Relaxed point defects in SrGeSe2 (P21/c)

Each is one defect in a periodic cell, named by the atoms that it adds and removes. Nearby atoms may have rearranged, and its site needn't be the most stable one. Unless it was free, the lattice is the bulk crystal's, which may come from another functional.

One Se vacancy (Ge16Se31Sr16, charge +2), loosely relaxed in r2SCAN+rVV10:
63
Lattice="-12.2896 0 -0.2002 -6.1448 -12.0134 -0.1001 -6.1576 0 12.0636" pbc="T T T"
Ge -17.267 -10.343 -0.204
Ge -10.293 -10.474 -0.055
Sr -10.718 -4.527 -0.06
Se -10.47 -1.476 -0.082
Sr -4.595 -4.475 0.046
Se -4.226 -1.415 0.026
Se -13.828 -4.279 0.212
Se -7.681 -4.214 0.3
Se -16.922 -10.365 2.279
Se -10.779 -10.375 2.407
Se -14.109 -7.576 2.615
Sr -13.855 -10.606 2.774
Sr -7.71 -10.532 2.828
Ge -16.63 -7.496 2.827
Se -7.967 -7.458 2.788
Ge -14.084 -4.372 2.816
Ge -7.953 -4.41 2.93
Ge -10.482 -7.46 2.958
Se -10.463 -4.539 2.991
Sr -10.743 -1.473 2.979
Se -4.305 -4.544 3.075
Sr -4.591 -1.474 3.074
Se -13.831 -1.663 3.224
Se -7.689 -1.664 3.344
Se -16.885 -7.658 5.394
Se -10.74 -7.65 5.528
Se -20.292 -10.524 5.613
Se -14.147 -10.529 5.743
Sr -13.849 -7.456 5.687
Sr -7.697 -7.462 5.843
Ge -14.114 -1.603 5.806
Ge -16.676 -10.469 5.922
Sr -16.918 -4.559 5.927
Ge -7.981 -1.58 5.919
Ge -10.521 -10.458 5.977
Sr -10.77 -4.553 6.049
Se -10.504 -1.485 6.011
Se -4.341 -1.49 6.099
Se -13.876 -4.361 6.229
Se -7.728 -4.353 6.349
Sr -19.986 -10.653 8.538
Se -16.903 -10.383 8.5
Se -10.748 -10.4 8.566
Sr -13.847 -10.564 8.739
Se -20.261 -7.641 8.723
Se -14.137 -7.488 8.76
Ge -14.106 -4.528 8.793
Ge -16.66 -7.558 8.909
Ge -7.929 -4.416 8.918
Sr -16.85 -1.502 8.946
Ge -10.485 -7.62 8.987
Se -16.612 -4.571 8.96
Se -10.435 -4.57 9.084
Sr -10.715 -1.497 9.053
Se -13.8 -1.674 9.375
Se -7.652 -1.695 9.376
Se -16.925 -7.688 11.503
Se -10.743 -7.684 11.616
Sr -19.98 -7.242 11.676
Se -13.8 -10.45 11.832
Sr -13.866 -7.353 11.793
Ge -14.115 -1.639 11.908
Ge -7.86 -1.638 11.956

One Se vacancy (Ge16Se31Sr16, charge -2), relaxed in r2SCAN+rVV10:
63
Lattice="-12.2896 0 -0.2002 -6.1448 -12.0134 -0.1001 -6.1576 0 12.0636" pbc="T T T"
Se -10.728 -7.628 -0.134
Sr -10.78 -4.529 -0.109
Se -10.465 -1.494 -0.107
Se -4.347 -1.443 -0.056
Sr -4.604 -4.533 -0.017
Ge -16.593 -10.243 0.208
Se -13.886 -4.521 0.214
Se -7.711 -4.4 0.214
Sr -13.673 -10.577 2.716
Ge -16.695 -9.293 2.69
Se -14.683 -7.709 2.68
Ge -14.335 -4.983 2.674
Sr -7.576 -10.369 2.848
Se -10.634 -10.315 2.803
Ge -10.609 -7.646 2.839
Se -8.113 -7.375 2.799
Ge -7.984 -4.521 2.784
Se -10.498 -4.457 2.92
Sr -10.624 -1.436 2.934
Se -4.457 -4.504 3.007
Sr -4.431 -1.429 3.017
Se -13.688 -1.404 3.191
Se -7.574 -1.602 3.274
Ge -16.588 -10.166 5.197
Se -20.251 -10.452 5.679
Se -14.088 -10.484 5.727
Se -10.708 -7.602 5.682
Sr -13.82 -7.427 5.684
Ge -14.049 -1.304 5.708
Sr -7.643 -7.418 5.835
Ge -7.931 -1.454 5.834
Ge -10.523 -10.274 5.903
Sr -16.839 -4.478 5.863
Se -10.422 -1.481 5.934
Se -16.856 -7.657 6.049
Sr -10.72 -4.515 5.98
Se -4.276 -1.405 6.048
Se -13.814 -4.366 6.231
Se -7.661 -4.364 6.341
Se -10.757 -10.312 8.625
Sr -19.978 -10.511 8.705
Ge -16.654 -7.683 8.709
Se -20.284 -7.455 8.696
Sr -13.857 -10.507 8.787
Se -14.121 -7.464 8.767
Ge -14.117 -4.497 8.768
Se -16.626 -4.477 8.889
Ge -7.977 -4.515 8.903
Sr -16.841 -1.412 8.923
Se -16.912 -10.33 9.049
Ge -10.536 -7.674 8.981
Se -10.476 -4.472 9.004
Sr -10.704 -1.429 8.977
Se -13.795 -1.588 9.266
Se -7.65 -1.558 9.357
Se -10.744 -7.697 11.592
Se -20.24 -10.556 11.76
Se -14.13 -10.532 11.849
Ge -16.716 -10.274 11.791
Sr -19.987 -7.528 11.763
Sr -13.845 -7.462 11.834
Ge -14.116 -1.505 11.828
Ge -8.002 -1.328 11.906

One Se vacancy (Ge16Se31Sr16, charge +1, atomic moments summing to 0.3 μB), loosely relaxed in r2SCAN+rVV10:
63
Lattice="-12.2896 0 -0.2002 -6.1448 -12.0134 -0.1001 -6.1576 0 12.0636" pbc="T T T"
Ge -16.949 -10.365 -0.212
Ge -10.417 -10.493 -0.095
Sr -10.729 -4.547 -0.059
Se -10.504 -1.492 -0.08
Sr -4.59 -4.491 0.043
Se -4.234 -1.429 0.027
Se -13.829 -4.33 0.188
Se -7.685 -4.232 0.291
Se -16.915 -10.365 2.345
Se -10.775 -10.373 2.432
Sr -13.861 -10.607 2.684
Se -14.11 -7.566 2.654
Sr -7.71 -10.532 2.82
Ge -16.633 -7.551 2.82
Se -7.968 -7.461 2.803
Ge -14.091 -4.392 2.781
Ge -7.951 -4.41 2.906
Ge -10.482 -7.499 2.952
Se -10.463 -4.531 2.987
Sr -10.745 -1.462 2.981
Se -4.31 -4.53 3.072
Sr -4.591 -1.463 3.072
Se -13.831 -1.661 3.209
Se -7.689 -1.66 3.332
Se -16.881 -7.66 5.392
Se -10.734 -7.653 5.524
Se -20.256 -10.539 5.672
Se -14.134 -10.544 5.717
Sr -13.843 -7.477 5.704
Ge -14.112 -1.592 5.796
Ge -16.665 -10.462 5.888
Sr -7.693 -7.471 5.854
Sr -16.91 -4.56 5.92
Ge -7.981 -1.562 5.905
Ge -10.493 -10.461 5.976
Sr -10.76 -4.555 6.041
Se -10.504 -1.487 6.013
Se -4.34 -1.493 6.1
Se -13.867 -4.372 6.232
Se -7.719 -4.356 6.352
Se -16.925 -10.37 8.464
Se -10.772 -10.379 8.549
Sr -20.019 -10.606 8.67
Se -20.268 -7.586 8.728
Sr -13.866 -10.552 8.763
Se -14.139 -7.482 8.769
Ge -14.11 -4.515 8.797
Ge -16.663 -7.553 8.91
Ge -7.937 -4.4 8.926
Sr -16.869 -1.479 8.946
Ge -10.494 -7.585 9.014
Se -16.617 -4.548 8.955
Se -10.448 -4.537 9.071
Sr -10.733 -1.47 9.061
Se -13.822 -1.663 9.358
Se -7.668 -1.673 9.359
Se -16.916 -7.662 11.488
Se -10.76 -7.626 11.616
Sr -19.997 -7.351 11.711
Se -13.787 -10.505 11.843
Sr -13.863 -7.425 11.808
Ge -14.152 -1.603 11.899
Ge -7.869 -1.601 11.952

One Se vacancy (Ge16Se31Sr16, charge -1, atomic moments summing to 0.5 μB), loosely relaxed in r2SCAN+rVV10:
63
Lattice="-12.2896 0 -0.2002 -6.1448 -12.0134 -0.1001 -6.1576 0 12.0636" pbc="T T T"
Se -10.738 -7.635 -0.103
Sr -10.761 -4.552 -0.106
Se -10.507 -1.512 -0.082
Sr -4.602 -4.514 -0.002
Se -4.357 -1.449 -0.045
Ge -16.699 -10.031 0.209
Se -13.871 -4.398 0.165
Se -7.701 -4.364 0.222
Sr -13.561 -10.574 2.682
Ge -16.446 -9.016 2.686
Se -14.417 -7.6 2.68
Ge -14.233 -4.615 2.685
Sr -7.577 -10.519 2.807
Ge -10.445 -7.687 2.839
Se -7.918 -7.489 2.792
Ge -7.928 -4.484 2.788
Se -10.572 -10.384 2.872
Se -10.441 -4.591 2.937
Se -4.406 -4.513 3.016
Sr -10.668 -1.602 2.953
Sr -4.489 -1.47 3.032
Se -13.738 -1.602 3.197
Se -7.633 -1.623 3.268
Ge -16.641 -10.021 5.172
Se -20.207 -10.486 5.659
Se -14.194 -10.45 5.662
Se -10.701 -7.628 5.669
Sr -13.813 -7.418 5.713
Sr -7.669 -7.431 5.833
Ge -14.068 -1.5 5.762
Ge -10.459 -10.34 5.867
Sr -16.869 -4.476 5.873
Se -10.482 -1.512 5.943
Ge -7.997 -1.529 5.853
Sr -10.727 -4.556 6.009
Se -16.88 -7.616 6.086
Se -4.295 -1.428 6.072
Se -13.834 -4.331 6.228
Se -7.685 -4.338 6.327
Se -10.78 -10.324 8.64
Sr -20.018 -10.514 8.708
Sr -13.882 -10.521 8.743
Se -20.3 -7.464 8.667
Ge -16.655 -7.659 8.773
Se -14.131 -7.469 8.77
Ge -14.132 -4.44 8.792
Ge -10.542 -7.698 8.89
Se -16.635 -4.487 8.9
Ge -7.991 -4.469 8.905
Sr -16.881 -1.414 8.947
Se -10.486 -4.479 9.019
Sr -10.747 -1.439 8.99
Se -16.938 -10.335 9.061
Se -13.84 -1.605 9.283
Se -7.689 -1.591 9.333
Se -10.768 -7.628 11.553
Ge -16.694 -10.312 11.75
Sr -19.984 -7.46 11.715
Se -20.418 -10.484 11.785
Se -14.15 -10.522 11.807
Sr -13.871 -7.455 11.815
Ge -14.171 -1.534 11.856
Ge -8.01 -1.435 11.894

One Se vacancy (Ge16Se31Sr16, charge -3, atomic moments summing to 0.4 μB), relaxed in r2SCAN+rVV10:
63
Lattice="-12.2896 0 -0.2002 -6.1448 -12.0134 -0.1001 -6.1576 0 12.0636" pbc="T T T"
Se -10.696 -7.608 -0.091
Sr -10.729 -4.509 -0.144
Se -4.36 -1.455 -0.068
Se -10.447 -1.447 -0.134
Sr -4.57 -4.537 -0.01
Se -13.829 -4.4 0.077
Ge -16.543 -10.353 0.171
Se -7.685 -4.412 0.203
Ge -16.963 -10.159 2.714
Se -13.676 -7.329 2.739
Ge -14.088 -4.671 2.654
Sr -13.814 -10.4 2.761
Ge -10.713 -7.614 2.804
Se -7.917 -7.372 2.823
Ge -7.973 -4.68 2.766
Sr -7.796 -10.45 2.851
Se -10.793 -10.325 2.854
Se -10.502 -4.539 2.882
Sr -10.756 -1.448 2.9
Se -4.323 -4.596 2.989
Sr -4.595 -1.477 2.996
Se -13.848 -1.476 3.175
Se -7.692 -1.485 3.239
Ge -16.587 -10.298 5.278
Se -20.3 -10.469 5.706
Se -10.699 -7.589 5.709
Ge -14.143 -1.314 5.683
Se -14.038 -10.495 5.778
Sr -13.799 -7.427 5.759
Sr -16.861 -4.484 5.817
Ge -7.957 -1.368 5.759
Ge -10.57 -10.229 5.881
Sr -7.639 -7.435 5.853
Sr -10.724 -4.503 5.941
Se -10.483 -1.431 5.907
Se -16.841 -7.626 6.028
Se -4.372 -1.416 6.028
Se -13.825 -4.363 6.216
Se -7.685 -4.375 6.296
Sr -20.001 -10.498 8.741
Se -10.772 -10.302 8.699
Ge -16.689 -7.662 8.65
Se -20.299 -7.448 8.731
Sr -13.864 -10.499 8.822
Se -14.154 -7.451 8.809
Ge -14.127 -4.506 8.756
Se -16.635 -4.456 8.86
Ge -7.982 -4.531 8.856
Sr -16.864 -1.397 8.892
Se -16.922 -10.313 9.039
Se -10.482 -4.468 8.977
Sr -10.716 -1.426 8.967
Ge -10.553 -7.679 9.074
Se -13.811 -1.567 9.255
Se -7.666 -1.55 9.351
Se -10.701 -7.654 11.698
Se -20.137 -10.542 11.797
Se -14.157 -10.513 11.846
Ge -16.735 -10.247 11.789
Sr -19.947 -7.461 11.801
Ge -14.085 -1.441 11.826
Sr -13.801 -7.466 11.881
Ge -8.008 -1.38 11.904

One Sr vacancy (Ge16Se32Sr15, charge -2), relaxed in r2SCAN+rVV10:
63
Lattice="-12.2896 0 -0.2002 -6.1448 -12.0134 -0.1001 -6.1576 0 12.0636" pbc="T T T"
Ge -16.635 -10.451 -0.147
Se -10.513 -1.449 -0.096
Ge -10.479 -10.44 -0.027
Sr -10.729 -4.531 -0.033
Se -4.327 -1.48 0.014
Sr -4.617 -4.544 0.055
Se -13.857 -4.435 0.103
Se -7.7 -4.379 0.293
Se -16.863 -10.273 2.393
Se -10.773 -10.311 2.497
Se -14.168 -7.366 2.712
Ge -14.151 -4.655 2.706
Sr -7.692 -10.525 2.805
Ge -16.676 -7.631 2.808
Se -7.969 -7.515 2.819
Ge -10.468 -7.683 2.9
Ge -7.951 -4.318 2.889
Se -10.486 -4.41 2.973
Sr -10.661 -1.329 2.972
Se -4.368 -4.42 3.059
Sr -4.616 -1.344 3.068
Se -13.804 -1.559 3.182
Se -7.67 -1.679 3.254
Se -16.872 -7.678 5.41
Se -10.718 -7.673 5.511
Se -14.105 -10.63 5.717
Se -20.266 -10.529 5.685
Sr -13.827 -7.59 5.693
Ge -14.086 -1.495 5.7
Sr -7.678 -7.473 5.84
Ge -7.936 -1.485 5.795
Ge -16.575 -10.495 5.865
Sr -16.883 -4.553 5.885
Ge -10.503 -10.441 5.972
Sr -10.744 -4.553 5.986
Se -10.474 -1.49 6.008
Se -4.331 -1.482 6.091
Se -13.846 -4.424 6.223
Se -7.696 -4.415 6.371
Se -16.935 -10.373 8.477
Se -10.793 -10.362 8.554
Sr -20.029 -10.561 8.727
Se -20.259 -7.503 8.719
Sr -13.887 -10.574 8.775
Se -14.12 -7.516 8.781
Ge -14.107 -4.459 8.8
Ge -16.632 -7.611 8.912
Se -16.62 -4.519 8.942
Ge -7.964 -4.487 8.928
Sr -16.88 -1.466 8.934
Ge -10.485 -7.574 9.023
Se -10.486 -4.529 9.043
Sr -10.737 -1.474 9.049
Se -13.83 -1.633 9.258
Se -7.681 -1.665 9.384
Se -16.869 -7.645 11.492
Se -10.73 -7.643 11.586
Se -20.282 -10.61 11.785
Se -14.098 -10.537 11.837
Sr -19.972 -7.585 11.795
Sr -13.831 -7.458 11.841
Ge -14.133 -1.356 11.852
Ge -7.963 -1.595 11.97

One Ge vacancy (Ge15Se32Sr16, charge -2), loosely relaxed in r2SCAN+rVV10:
63
Lattice="-12.2896 0 -0.2002 -6.1448 -12.0134 -0.1001 -6.1576 0 12.0636" pbc="T T T"
Sr -10.766 -4.493 -0.115
Se -10.413 -1.404 -0.126
Sr -4.602 -4.524 -0.018
Se -4.351 -1.382 -0.04
Se -13.854 -4.51 0.157
Se -7.708 -4.492 0.242
Se -10.751 -10.379 2.572
Sr -13.839 -10.588 2.719
Ge -14.124 -4.573 2.67
Sr -7.668 -10.58 2.793
Se -14.166 -7.546 2.765
Se -7.995 -7.536 2.825
Ge -7.966 -4.577 2.771
Ge -16.687 -7.727 2.939
Ge -10.529 -7.714 2.898
Se -10.478 -4.546 2.921
Sr -10.693 -1.507 2.874
Se -16.894 -10.443 2.998
Se -4.35 -4.533 3.023
Sr -4.544 -1.473 3.023
Se -13.789 -1.654 3.169
Se -7.633 -1.66 3.269
Se -16.891 -7.599 5.502
Se -10.745 -7.642 5.509
Ge -16.642 -10.489 5.649
Se -20.254 -10.523 5.664
Ge -14.105 -1.514 5.73
Se -14.103 -10.542 5.77
Sr -13.847 -7.47 5.788
Ge -7.937 -1.509 5.821
Sr -7.707 -7.461 5.867
Sr -16.893 -4.507 5.883
Se -10.477 -1.426 5.92
Ge -10.504 -10.402 5.98
Sr -10.752 -4.517 5.961
Se -4.335 -1.457 6.062
Se -13.853 -4.374 6.25
Se -7.709 -4.36 6.335
Se -10.784 -10.3 8.537
Sr -20.016 -10.512 8.737
Se -20.283 -7.439 8.72
Sr -13.865 -10.504 8.831
Se -16.933 -10.357 8.822
Se -14.196 -7.47 8.82
Ge -14.167 -4.452 8.827
Se -16.662 -4.447 8.9
Ge -7.966 -4.436 8.913
Sr -16.859 -1.39 8.95
Ge -16.73 -7.729 9.003
Se -10.477 -4.443 8.991
Sr -10.724 -1.413 8.993
Ge -10.54 -7.494 9.059
Se -13.805 -1.594 9.192
Se -7.669 -1.559 9.309
Se -10.784 -7.587 11.545
Se -16.921 -7.633 11.587
Se -19.728 -10.686 11.759
Se -13.996 -10.625 11.833
Sr -20.065 -7.591 11.773
Sr -13.835 -7.557 11.843
Ge -14.065 -1.409 11.788
Ge -16.928 -10.477 11.859
Ge -7.952 -1.237 11.884

One interstitial Se atom (Ge16Se33Sr16, charge -2), relaxed in r2SCAN+rVV10:
65
Lattice="-12.2896 0 -0.2002 -6.1448 -12.0134 -0.1001 -6.1576 0 12.0636" pbc="T T T"
Se -13.898 -10.512 -0.201
Ge -16.399 -10.776 -0.133
Se -8.088 -10.318 -0.13
Sr -10.863 -4.258 -0.062
Se -7.691 -4.298 -0.072
Se -9.67 -1.402 -0.059
Ge -10.531 -10.187 -0.047
Ge -7.244 -1.708 0.031
Se -4.189 -1.649 -0.035
Sr -4.699 -4.666 0.091
Se -13.935 -4.643 0.558
Se -16.893 -10.42 2.411
Se -10.775 -10.321 2.554
Sr -13.859 -10.544 2.832
Sr -7.708 -10.548 2.837
Se -14.143 -7.508 2.846
Se -7.592 -1.644 2.825
Sr -10.794 -1.46 2.766
Se -7.962 -7.468 2.922
Se -10.472 -4.485 2.949
Ge -16.634 -7.48 2.953
Ge -10.474 -7.489 3.018
Ge -7.934 -4.318 3.042
Ge -14.165 -4.366 3.138
Sr -4.556 -1.439 3.054
Se -4.4 -4.503 3.189
Se -13.857 -1.696 3.248
Se -16.926 -7.57 5.518
Se -10.784 -7.567 5.568
Se -20.259 -10.516 5.728
Se -7.796 -4.306 5.74
Ge -8 -1.591 5.833
Ge -16.634 -10.464 5.949
Se -14.116 -10.492 5.886
Sr -13.88 -7.433 5.864
Sr -7.757 -7.447 5.943
Ge -14.098 -1.621 5.875
Se -10.544 -1.408 5.87
Ge -10.486 -10.542 6.048
Sr -17.019 -4.47 6.027
Sr -10.837 -4.478 5.972
Se -13.951 -4.32 6.207
Se -4.363 -1.416 6.152
Se -7.728 -1.517 8.406
Se -16.943 -10.326 8.523
Se -10.786 -10.35 8.606
Sr -20.03 -10.534 8.778
Se -20.26 -7.491 8.787
Sr -13.881 -10.483 8.943
Se -14.143 -7.441 8.901
Ge -16.629 -7.427 8.997
Se -16.594 -4.44 9.023
Se -10.471 -4.446 9.04
Ge -14.047 -4.201 8.987
Se -13.804 -1.606 9.04
Sr -10.78 -1.405 8.971
Ge -10.467 -7.51 9.076
Sr -16.939 -1.384 9.106
Ge -8.008 -3.962 9.19
Ge -8.221 -2.676 11.37
Se -10.79 -7.665 11.605
Se -16.931 -7.478 11.595
Sr -20.051 -7.538 11.806
Se -18.663 -1.442 11.783
Sr -13.884 -7.354 11.924

One interstitial Se atom (Ge16Se33Sr16, charge -1, atomic moments summing to 0.7 μB), relaxed in r2SCAN+rVV10:
65
Lattice="-12.2896 0 -0.2002 -6.1448 -12.0134 -0.1001 -6.1576 0 12.0636" pbc="T T T"
Se -13.904 -10.513 -0.208
Ge -16.408 -10.689 -0.133
Sr -10.855 -4.279 -0.051
Se -7.677 -4.332 -0.088
Se -4.378 -1.693 -0.067
Se -9.701 -1.409 -0.054
Ge -10.548 -10.192 -0.048
Sr -4.687 -4.734 0.122
Ge -7.274 -1.776 0.1
Se -13.942 -4.624 0.542
Se -16.889 -10.393 2.407
Se -10.77 -10.305 2.554
Sr -13.852 -10.527 2.82
Sr -7.705 -10.53 2.837
Se -14.126 -7.486 2.841
Se -7.588 -1.649 2.846
Sr -10.788 -1.452 2.784
Ge -16.616 -7.508 2.936
Se -7.955 -7.45 2.912
Ge -10.473 -7.505 3.016
Se -10.471 -4.483 2.966
Ge -7.952 -4.354 3.086
Sr -4.553 -1.42 3.058
Se -4.415 -4.481 3.201
Ge -14.203 -4.332 3.176
Se -13.852 -1.674 3.247
Se -16.902 -7.593 5.502
Se -10.761 -7.594 5.572
Se -20.247 -10.528 5.723
Se -7.782 -4.321 5.796
Ge -8.022 -1.54 5.846
Se -14.112 -10.515 5.871
Ge -16.638 -10.415 5.937
Sr -7.732 -7.461 5.938
Sr -13.857 -7.448 5.862
Ge -14.109 -1.578 5.869
Se -10.543 -1.418 5.864
Ge -10.482 -10.499 6.029
Sr -17 -4.48 6.033
Sr -10.826 -4.496 5.992
Se -13.933 -4.335 6.158
Se -4.36 -1.416 6.151
Se -7.723 -1.507 8.41
Se -16.932 -10.293 8.513
Se -10.768 -10.32 8.595
Sr -20.014 -10.519 8.779
Se -20.25 -7.467 8.786
Sr -13.868 -10.463 8.928
Se -14.135 -7.431 8.896
Sr -10.77 -1.379 8.938
Ge -16.623 -7.457 8.985
Se -16.606 -4.415 9.032
Ge -14.078 -4.183 8.986
Ge -10.461 -7.552 9.065
Se -10.484 -4.429 9.056
Ge -8.047 -3.979 9.119
Se -13.781 -1.605 9.078
Sr -16.919 -1.365 9.089
Ge -8.235 -2.65 11.408
Se -10.775 -7.729 11.605
Se -16.919 -7.491 11.585
Sr -20.03 -7.54 11.806
Se -18.636 -1.427 11.78
Se -14.263 -10.384 11.923
Sr -13.878 -7.41 11.915

One interstitial Sr atom (Ge16Se32Sr17, charge +2), relaxed in r2SCAN+rVV10:
65
Lattice="-12.2896 0 -0.2002 -6.1448 -12.0134 -0.1001 -6.1576 0 12.0636" pbc="T T T"
Sr -10.81 -4.361 -0.148
Se -10.458 -1.341 -0.101
Sr -4.693 -4.497 -0.037
Se -13.914 -4.23 0.18
Se -7.756 -4.272 0.262
Sr -11.72 -8.988 1.265
Se -14.112 -7.658 2.591
Ge -14.142 -4.435 2.746
Sr -14.151 -10.82 2.817
Sr -7.862 -10.635 2.829
Ge -16.679 -7.666 2.845
Se -7.888 -7.505 2.809
Ge -7.874 -4.431 2.838
Se -10.441 -4.625 2.949
Sr -10.854 -1.564 2.933
Se -4.373 -4.681 2.986
Sr -4.68 -1.661 3.033
Se -17.089 -10.504 3.075
Ge -10.31 -7.191 3.239
Se -13.911 -1.762 3.184
Se -7.773 -1.805 3.311
Se -10.918 -10.753 3.385
Se -16.797 -7.607 5.396
Sr -13.757 -7.519 5.638
Se -20.283 -10.63 5.685
Ge -16.724 -10.495 5.658
Se -10.636 -7.51 5.653
Se -14.212 -10.58 5.763
Sr -7.602 -7.537 5.833
Sr -16.899 -4.557 5.84
Ge -14.086 -1.617 5.773
Ge -10.491 -10.716 5.901
Ge -8.01 -1.591 5.895
Se -10.548 -1.447 5.934
Sr -10.745 -4.503 6.015
Se -4.354 -1.474 6.079
Se -13.854 -4.377 6.177
Se -7.702 -4.382 6.325
Se -20.329 -7.541 8.606
Se -14.118 -7.471 8.715
Ge -16.616 -7.345 8.735
Ge -14.045 -4.5 8.738
Sr -19.912 -10.58 8.754
Sr -13.758 -10.572 8.766
Se -16.58 -4.559 8.853
Ge -7.924 -4.535 8.867
Sr -16.84 -1.502 8.93
Se -16.811 -10.575 9.002
Ge -10.557 -7.558 8.976
Se -10.453 -4.635 9.02
Sr -10.714 -1.596 8.953
Se -10.691 -10.451 9.243
Se -13.8 -1.705 9.294
Se -7.642 -1.729 9.337
Se -17.009 -7.261 11.232
Ge -16.486 -10.879 11.418
Sr -20.238 -7.199 11.519
Ge -22.792 -10.345 11.596
Se -10.889 -7.544 11.557
Se -14.065 -10.525 11.792
Se -20.222 -10.343 11.789
Sr -13.975 -7.411 11.769
Ge -14.093 -1.568 11.837
Ge -7.837 -1.576 11.878
Se -10.415 -1.417 11.99

One interstitial Sr atom (Ge16Se32Sr17, charge +1, atomic moments summing to 0.4 μB), relaxed in r2SCAN+rVV10:
65
Lattice="-12.2896 0 -0.2002 -6.1448 -12.0134 -0.1001 -6.1576 0 12.0636" pbc="T T T"
Sr -10.796 -4.366 -0.14
Se -4.241 -1.435 -0.063
Se -10.453 -1.345 -0.098
Sr -4.682 -4.502 -0.032
Se -13.902 -4.244 0.179
Se -7.74 -4.281 0.259
Sr -11.701 -8.999 1.257
Se -14.113 -7.654 2.583
Ge -14.131 -4.46 2.747
Sr -14.15 -10.808 2.817
Sr -7.861 -10.63 2.828
Ge -16.706 -7.709 2.833
Se -7.884 -7.503 2.798
Ge -7.855 -4.439 2.835
Sr -10.852 -1.553 2.932
Se -4.364 -4.683 2.99
Se -10.43 -4.611 2.955
Sr -4.676 -1.66 3.029
Se -17.099 -10.499 3.064
Ge -10.324 -7.17 3.243
Se -13.905 -1.761 3.178
Se -7.769 -1.796 3.304
Se -10.917 -10.755 3.388
Se -16.816 -7.626 5.401
Sr -13.768 -7.527 5.634
Se -20.29 -10.634 5.695
Ge -16.738 -10.481 5.688
Se -10.663 -7.527 5.687
Se -14.211 -10.586 5.772
Sr -7.619 -7.547 5.829
Sr -16.9 -4.566 5.845
Ge -14.091 -1.604 5.768
Ge -10.51 -10.694 5.907
Ge -8.012 -1.575 5.889
Se -10.553 -1.45 5.936
Sr -10.749 -4.51 6.025
Se -4.36 -1.479 6.082
Se -13.857 -4.39 6.174
Se -7.704 -4.393 6.318
Se -20.322 -7.531 8.601
Se -14.119 -7.467 8.708
Ge -16.631 -7.388 8.729
Ge -14.052 -4.526 8.736
Sr -19.916 -10.568 8.763
Sr -13.765 -10.562 8.774
Se -16.587 -4.551 8.854
Ge -7.922 -4.542 8.862
Sr -16.83 -1.489 8.933
Se -16.827 -10.537 8.95
Ge -10.562 -7.579 8.953
Se -10.452 -4.617 9.023
Sr -10.701 -1.573 8.957
Se -10.701 -10.427 9.234
Se -13.786 -1.691 9.288
Se -7.63 -1.713 9.331
Se -17.007 -7.259 11.233
Ge -16.477 -10.898 11.411
Sr -20.232 -7.213 11.526
Ge -22.825 -10.295 11.606
Se -10.892 -7.544 11.557
Se -14.035 -10.531 11.805
Se -20.223 -10.347 11.803
Sr -13.968 -7.421 11.776
Ge -14.084 -1.548 11.834
Ge -7.817 -1.576 11.881

One interstitial Ge atom (Ge17Se32Sr16, charge +4), loosely relaxed in r2SCAN+rVV10:
65
Lattice="-12.2896 0 -0.2002 -6.1448 -12.0134 -0.1001 -6.1576 0 12.0636" pbc="T T T"
Sr -10.836 -4.536 -0.09
Se -10.47 -1.431 -0.06
Sr -4.703 -4.461 -0.025
Se -4.386 -1.422 0.062
Se -13.91 -4.294 0.165
Se -7.794 -4.283 0.29
Ge -5.312 -8.143 2.002
Se -17.092 -10.456 2.156
Se -10.911 -10.287 2.512
Sr -13.989 -10.588 2.698
Se -7.544 -7.59 2.71
Se -13.891 -7.46 2.729
Ge -13.842 -4.275 2.703
Sr -7.868 -10.678 2.767
Ge -8.033 -4.29 2.848
Ge -10.589 -7.787 2.992
Se -10.57 -4.545 2.95
Sr -10.821 -1.536 2.987
Se -4.214 -4.605 3.098
Sr -4.7 -1.429 3.088
Se -13.914 -1.701 3.195
Ge -16.141 -6.934 3.316
Se -7.765 -1.665 3.294
Se -10.599 -7.642 5.54
Se -16.716 -7.48 5.535
Se -20.21 -10.571 5.608
Se -14.091 -10.591 5.758
Sr -7.54 -7.481 5.828
Ge -14.058 -1.64 5.829
Sr -13.664 -7.52 5.851
Ge -7.945 -1.585 5.916
Ge -16.604 -10.713 5.999
Ge -10.421 -10.664 5.961
Sr -10.734 -4.507 6.016
Sr -16.906 -4.432 6.012
Se -10.498 -1.419 6.02
Se -4.322 -1.419 6.115
Se -13.847 -4.357 6.23
Se -7.719 -4.35 6.348
Se -16.912 -10.441 8.542
Se -10.767 -10.419 8.545
Ge -10.526 -7.765 8.457
Se -20.41 -7.573 8.589
Sr -19.982 -10.613 8.65
Sr -13.882 -10.594 8.803
Ge -16.645 -7.482 8.841
Se -14.158 -7.519 8.781
Ge -14.048 -4.426 8.822
Ge -7.993 -4.449 8.927
Se -16.576 -4.57 8.977
Se -10.497 -4.593 9.033
Sr -16.927 -1.531 8.963
Sr -10.772 -1.521 9.074
Se -13.868 -1.701 9.253
Se -7.724 -1.702 9.384
Se -17.067 -7.632 11.374
Ge -22.779 -10.769 11.585
Sr -20.128 -7.423 11.621
Se -20.316 -10.522 11.707
Sr -14.076 -7.391 11.727
Ge -16.709 -10.457 11.806
Se -14.229 -10.479 11.823
Se -10.985 -7.606 11.824
Ge -14.061 -1.599 11.824
Ge -8.003 -1.54 11.943
